Relaxed point defects in Ba2Ta2O7 (Cmcm)

Each is one defect in a periodic cell, named by the atoms that it adds and removes. Nearby atoms may have rearranged, and its site needn't be the most stable one. Unless it was free, the lattice is the bulk crystal's, which may come from another functional.

Sn in place of one Ta atom (Ba16O56SnTa15, charge -1), loosely relaxed in r2SCAN:
88
Lattice="8.0839 0 5.882 -8.0839 0 5.882 2.021 -13.6827 0" pbc="T T T"
O 0.002 -0.004 0.004
Ba -0.013 -12.222 1.469
O -0.1 -9.562 1.466
Sn 2.02 -9.303 1.47
Ba 2.022 -5.706 1.471
Ta 0.002 -1.539 1.471
O 2.024 -1.373 1.47
O -2.047 -7.978 2.812
O 2.021 -10.919 2.944
O 2.022 -7.953 2.879
O -0.001 -2.765 2.931
O 4.047 -2.764 2.93
O 0.001 -0.004 2.935
O -2.056 -10.913 2.964
O -0.023 -5.668 3.066
O 4.065 -5.666 3.064
O -4.043 -12.32 4.423
O 0.003 -12.32 4.397
O 4.041 -12.319 4.396
Ta -2.019 -12.133 4.411
Ta 2.023 -12.138 4.405
Ta 6.064 -12.132 4.41
Ba 0.019 -8.16 4.368
Ba 4.024 -8.158 4.366
Ta -4.042 -4.426 4.421
Ta 0.002 -4.425 4.403
Ta 4.042 -4.425 4.404
O -2.02 -4.152 4.41
O 2.022 -4.159 4.405
O 6.064 -4.152 4.411
Ba -2.021 -1.451 4.41
Ba 2.023 -1.452 4.41
Ba 6.063 -1.45 4.413
Ba -4.061 -8.162 4.456
O 0.011 -5.677 5.742
O 4.036 -5.678 5.741
O -4.015 -5.668 5.759
O 8.06 -5.668 5.76
O 2.023 -13.681 5.877
O -6.06 -10.918 5.875
O -1.983 -10.909 5.856
O 2.024 -10.91 5.854
O 6.027 -10.911 5.857
O -6.064 -7.951 5.944
O -4.038 -2.764 5.892
O -0.001 -2.77 5.897
O 4.041 -2.772 5.895
O 8.082 -2.764 5.892
O -4.04 0 5.886
O 4.042 -0.004 5.885
O -1.993 -7.974 6.013
O 2.023 -7.986 6.017
O 6.032 -7.976 6.014
O -3.941 -9.559 7.349
O 0.024 -9.537 7.349
Ba -4.027 -12.221 7.353
Ba 0.006 -12.221 7.351
Ba 4.039 -12.223 7.352
O 4.02 -9.539 7.354
Ta -2.011 -9.229 7.352
Ta 2.022 -9.241 7.351
Ta 6.053 -9.231 7.352
Ba -2.001 -5.566 7.354
Ba 2.022 -5.572 7.353
Ba 6.046 -5.568 7.356
Ta -4.041 -1.54 7.352
Ta 0.001 -1.542 7.353
Ta 4.043 -1.543 7.352
O -2.017 -1.369 7.353
O 2.02 -1.371 7.352
O 6.062 -1.377 7.353
O -1.988 -7.977 8.693
O 2.023 -7.989 8.688
O -1.983 -10.91 8.845
O 2.022 -10.912 8.847
O 0.001 -2.771 8.808
O 4.041 -2.774 8.807
O -4.039 -0.001 8.818
O 0.002 0 8.826
O 4.043 -0.005 8.818
O 0.011 -5.676 8.966
O 4.031 -5.679 8.966
O 0.004 -12.319 10.307
Ta 2.022 -12.138 10.298
Ba 0.019 -8.159 10.338
Ta 0.002 -4.425 10.305
O 2.022 -4.16 10.303
Ba 2.023 -1.453 10.296

Sn in place of one Ta atom (Ba16O56SnTa15, charge +1), loosely relaxed in r2SCAN:
88
Lattice="8.0839 0 5.882 -8.0839 0 5.882 2.021 -13.6827 0" pbc="T T T"
O 2.018 -13.67 0.015
O 2.02 -7.66 0.697
Ba -0.044 -12.276 1.47
Sn 2.018 -9.563 1.47
O -0.066 -9.531 1.466
Ba 2.027 -4.914 1.471
Ta -0.012 -1.532 1.471
O 2.021 -1.414 1.47
O 2.019 -7.668 2.261
O -2.103 -8.035 2.835
O 2.018 -13.67 2.925
O 0.02 -2.78 2.919
O 4.022 -2.804 2.913
O 4.037 -0.028 2.937
O -2.034 -10.936 2.953
O 2.014 -10.848 3.029
O 0.038 -5.655 3.036
O 4 -5.66 3.047
Ba 0.035 -8.075 4.286
Ba 4 -8.076 4.289
O -4.047 -12.332 4.417
O 0 -12.337 4.405
O 4.036 -12.333 4.405
Ta -2.023 -12.152 4.408
Ta 6.06 -12.151 4.413
Ta -4.045 -4.447 4.4
Ta -0.008 -4.446 4.412
Ta 4.039 -4.448 4.425
O -2.025 -4.192 4.401
O 2.016 -4.162 4.411
O 6.059 -4.19 4.425
Ba -2.035 -1.477 4.405
Ba 2.028 -1.465 4.416
Ba 6.049 -1.476 4.418
Ta 2.017 -12.194 4.459
Ba -4.084 -8.076 4.532
O -0.001 -5.722 5.727
O 4.029 -5.728 5.735
O -6.067 -10.849 5.796
O -4.082 -5.661 5.776
O 8.123 -5.656 5.789
O 2.019 -10.959 5.891
O -2.01 -10.939 5.868
O 6.047 -10.935 5.869
O -4.063 -2.804 5.911
O -0.01 -2.803 5.898
O 4.037 -2.802 5.896
O 8.103 -2.78 5.906
O -4.047 -0.027 5.885
O -0.004 -0.019 5.859
O 4.041 -0.029 5.887
O 2.015 -8.058 5.984
O -1.947 -8.037 5.988
O 5.978 -8.035 5.989
O 0.016 -9.582 7.35
O -3.984 -9.538 7.348
Ta -1.976 -9.28 7.35
Ba -4.006 -12.28 7.352
Ba -0.012 -12.262 7.352
Ba 4.051 -12.263 7.352
O 4.018 -9.58 7.356
Ta 2.019 -9.293 7.352
Ta 6.013 -9.276 7.352
Ba -2.032 -5.605 7.353
Ba 2.011 -5.622 7.352
Ba 6.06 -5.6 7.355
Ta -0.001 -1.596 7.353
Ta 4.034 -1.571 7.353
Ta -4.032 -1.549 7.353
O -2.012 -1.393 7.353
O 2.007 -1.397 7.353
O 6.057 -1.397 7.353
O 2.016 -8.058 8.72
O -1.944 -8.039 8.714
O 2.017 -10.959 8.814
O -2.013 -10.939 8.835
O -0.01 -2.802 8.809
O 4.038 -2.803 8.809
O -0.004 -0.018 8.848
O 4.042 -0.03 8.818
O -0.002 -5.719 8.98
O 4.024 -5.727 8.971
Ta 2.018 -12.195 10.246
O -0.001 -12.336 10.301
Ta -0.008 -4.445 10.296
O 2.015 -4.162 10.297
Ba 2.028 -1.465 10.291
Ba 0.035 -8.073 10.419

Sn in place of one Ta atom (Ba16O56SnTa15, charge +3), loosely relaxed in r2SCAN:
88
Lattice="8.0839 0 5.882 -8.0839 0 5.882 2.021 -13.6827 0" pbc="T T T"
O 1.993 -13.673 0.042
Ba -0.099 -12.32 1.465
Sn 1.745 -9.564 1.525
Ba 1.992 -4.818 1.512
Ta -0.039 -1.53 1.486
O 1.997 -1.405 1.514
O 1.846 -7.827 2.445
O -1.952 -8.003 2.703
O 1.969 -13.676 2.95
O -2.039 -13.671 2.968
O 6.057 -13.677 2.956
O -2.009 -10.886 2.975
O 1.927 -10.884 2.989
O 3.97 -5.604 3.032
O -0.033 -2.767 2.956
O 4.025 -2.765 2.953
O -0.003 -5.592 3.053
Ba -3.957 -8.064 4.243
Ba 3.962 -8.002 4.189
Ba 0.047 -7.944 4.328
O -4.058 -12.298 4.434
O 4.005 -12.32 4.359
Ta -2.037 -12.115 4.405
Ta 6.029 -12.14 4.394
Ta -4.082 -4.44 4.395
Ta -0.037 -4.384 4.44
Ta 4.019 -4.404 4.435
O 1.993 -4.132 4.429
Ba -2.064 -1.459 4.426
Ba 6.041 -1.461 4.437
Ba 2.002 -1.444 4.424
O -0.027 -12.315 4.46
Ta 1.997 -12.19 4.471
O -2.064 -4.189 4.505
O 6.053 -4.196 4.498
O -4.236 -5.723 5.715
O -0.01 -5.694 5.738
O 3.998 -5.707 5.719
O 8.236 -5.71 5.738
O 2.007 -13.678 5.877
O -2.043 -10.92 5.924
O 2.053 -10.93 5.89
O 5.93 -10.933 5.86
O -6.027 -10.842 5.884
O 5.904 -7.998 5.893
O -4.111 -2.83 5.949
O -0.014 -2.78 5.924
O 4.002 -2.794 5.924
O 8.099 -2.81 5.947
O -4.07 -0.029 5.921
O 4.005 -0.007 5.884
O -1.956 -8.081 5.972
O 2.07 -8.025 5.974
O -4.606 -8.527 6.797
O 7.918 -9.557 6.999
Ta 5.975 -9.251 7.225
O 0.103 -9.587 7.326
Ta -1.764 -9.308 7.338
Ta 2.088 -9.253 7.325
Ba -2.1 -5.593 7.286
Ba 6.088 -5.524 7.261
Ba -4.053 -12.304 7.355
Ba 0.009 -12.291 7.365
Ba 4.028 -12.263 7.374
O 4.03 -9.543 7.449
Ba 2.001 -5.516 7.356
Ta -0.022 -1.577 7.38
Ta 4.007 -1.565 7.369
Ta -4.054 -1.542 7.356
O -2.032 -1.382 7.361
O 1.988 -1.375 7.39
O 6.027 -1.39 7.353
O -3.904 -9.544 7.498
O -1.899 -8.029 8.665
O 1.995 -8.006 8.686
O -2.038 -10.894 8.807
O -0.041 -2.777 8.837
O 4.029 -2.771 8.833
O 1.99 -13.663 8.877
O 2.009 -10.905 8.861
O -0.073 -5.678 8.934
O 4.084 -5.673 8.915
O 1.997 -4.143 10.198
O -0.026 -12.269 10.333
Ta 2.001 -12.148 10.271
Ta -0.015 -4.44 10.276
Ba 1.999 -1.445 10.318
Ba 0.017 -8.05 10.35

Sn in place of one Ta atom (Ba16O56SnTa15, atomic moments summing to 0.9 μB), loosely relaxed in r2SCAN:
88
Lattice="8.0839 0 5.882 -8.0839 0 5.882 2.021 -13.6827 0" pbc="T T T"
O 2.022 -13.675 0.009
Ba -0.024 -12.246 1.47
O -0.09 -9.55 1.468
Sn 2.02 -9.42 1.47
Ba 2.026 -5.301 1.471
Ta -0.001 -1.535 1.471
O 2.024 -1.385 1.47
O 2.024 -7.824 2.662
O -2.074 -8.003 2.821
O 2.022 -13.676 2.93
O 0.01 -2.77 2.925
O 4.039 -2.781 2.922
O -2.049 -10.921 2.959
O 2.021 -10.88 2.975
O -0.007 -5.665 3.056
O 4.051 -5.666 3.059
Ba 0.019 -8.114 4.338
Ba 4.026 -8.113 4.337
O -4.043 -12.322 4.423
O 0.004 -12.323 4.397
O 4.04 -12.321 4.397
Ta 2.022 -12.158 4.426
Ta -2.02 -12.14 4.41
Ta 6.064 -12.14 4.411
Ta -4.038 -4.432 4.412
Ta -0.002 -4.429 4.406
Ta 4.046 -4.431 4.412
O -2.02 -4.163 4.406
O 2.021 -4.163 4.391
O 6.064 -4.162 4.415
Ba -2.025 -1.456 4.407
Ba 2.028 -1.453 4.41
Ba 6.059 -1.455 4.416
Ba -4.06 -8.115 4.485
O 0.012 -5.691 5.735
O 4.033 -5.696 5.738
O -6.061 -10.879 5.846
O -4.029 -5.667 5.764
O 8.077 -5.665 5.77
O -1.99 -10.92 5.861
O 2.023 -10.928 5.868
O 6.035 -10.92 5.863
O -4.045 -2.781 5.9
O 0 -2.78 5.897
O 4.038 -2.784 5.895
O 8.093 -2.77 5.898
O -4.039 -0.011 5.885
O 0.001 -0.002 5.866
O 4.043 -0.013 5.885
O -1.967 -8 6.002
O 2.022 -8.017 5.997
O 6.007 -8.001 6.003
O -6.064 -7.823 6.161
O 0.026 -9.557 7.349
O -3.951 -9.549 7.349
Ba -4.017 -12.245 7.352
Ba 0 -12.24 7.352
Ba 4.046 -12.242 7.352
O 4.019 -9.557 7.354
Ta -1.993 -9.254 7.351
Ta 2.022 -9.261 7.351
Ta 6.037 -9.254 7.352
Ba -2.006 -5.582 7.354
Ba 2.021 -5.59 7.352
Ba 6.046 -5.582 7.356
Ta 0.002 -1.561 7.353
Ta 4.04 -1.552 7.352
Ta -4.037 -1.544 7.353
O -2.012 -1.378 7.353
O 2.016 -1.378 7.352
O 6.061 -1.386 7.353
O -1.963 -8.003 8.702
O 2.023 -8.019 8.706
O -1.991 -10.92 8.841
O 2.022 -10.929 8.834
O 0.002 -2.781 8.809
O 4.038 -2.785 8.808
O -4.04 -0.011 8.819
O 0.001 -0.002 8.837
O 4.043 -0.014 8.819
O 0.011 -5.69 8.972
O 4.027 -5.696 8.969
O 0.004 -12.321 10.307
Ta 2.022 -12.157 10.277
Ta -0.003 -4.429 10.302
O 2.021 -4.163 10.319
Ba 2.027 -1.454 10.296
Ba 0.019 -8.111 10.367

Sn in place of one Ta atom (Ba16O56SnTa15, charge +2, atomic moments summing to 0.9 μB), loosely relaxed in r2SCAN:
88
Lattice="8.0839 0 5.882 -8.0839 0 5.882 2.021 -13.6827 0" pbc="T T T"
O 2.024 -13.657 0.015
O 2.023 -7.535 0.779
Ba -0.05 -12.292 1.469
Sn 2.021 -9.636 1.471
O 0.01 -9.453 1.466
Ba 2.029 -4.695 1.471
Ta -0.012 -1.53 1.471
O 2.026 -1.412 1.47
O 2.023 -7.54 2.164
O -2.073 -8.031 2.832
O 2.023 -13.659 2.926
O -2.003 -10.92 2.947
O 0.02 -2.782 2.92
O 4.034 -2.807 2.914
O 0.106 -5.667 3.043
O 2.016 -10.827 3.054
O 3.94 -5.671 3.056
Ba 0.011 -8.104 4.348
Ba 4.032 -8.102 4.347
O -4.041 -12.32 4.405
O 0.003 -12.329 4.418
O 4.042 -12.321 4.415
Ta -2.018 -12.145 4.408
Ta 6.065 -12.144 4.412
Ta -4.046 -4.459 4.386
Ta 0.003 -4.46 4.427
Ta 4.039 -4.458 4.439
O -2.02 -4.222 4.4
O 6.064 -4.218 4.421
Ba -2.036 -1.483 4.403
Ba 2.039 -1.461 4.412
Ba 6.048 -1.482 4.42
Ta 2.022 -12.211 4.481
Ba -4.056 -8.104 4.473
O 2.02 -4.152 4.473
O -0.015 -5.737 5.737
O 4.054 -5.741 5.744
O -6.06 -10.828 5.77
O -4.143 -5.67 5.771
O 8.189 -5.666 5.781
O 2.022 -10.951 5.901
O -2.031 -10.924 5.875
O 6.078 -10.92 5.874
O -4.05 -2.806 5.908
O -0.015 -2.805 5.9
O 4.05 -2.803 5.901
O 8.102 -2.781 5.903
O -4.041 -0.02 5.889
O 0.003 -0.012 5.854
O 4.044 -0.018 5.884
O 2.021 -8.058 5.979
O -1.971 -8.034 5.99
O 6.011 -8.029 5.991
O 0.002 -9.548 7.348
Ta 2.023 -9.287 7.349
Ba -3.992 -12.293 7.351
Ba -0.014 -12.256 7.352
Ba 4.064 -12.262 7.352
O -4.05 -9.459 7.354
O 4.043 -9.549 7.351
Ta -1.981 -9.276 7.35
Ta 6.024 -9.27 7.351
Ba -2.059 -5.59 7.354
Ba 2.018 -5.585 7.351
Ba 6.095 -5.582 7.355
Ta 0.003 -1.608 7.353
Ta 4.036 -1.573 7.352
Ta -4.02 -1.546 7.352
O -2.006 -1.381 7.353
O 2.008 -1.397 7.351
O 6.063 -1.385 7.353
O 2.022 -8.055 8.717
O -1.965 -8.035 8.712
O -2.032 -10.925 8.828
O 2.021 -10.948 8.804
O -0.014 -2.803 8.808
O 4.05 -2.803 8.804
O -4.041 -0.02 8.816
O 0.003 -0.01 8.849
O 4.043 -0.019 8.821
O -0.013 -5.733 8.969
O 4.047 -5.741 8.962
Ta 2.022 -12.209 10.223
O 2.019 -4.15 10.237
O 0.003 -12.327 10.288
Ta 0.003 -4.457 10.281
Ba 2.039 -1.46 10.294
Ba 0.014 -8.1 10.357
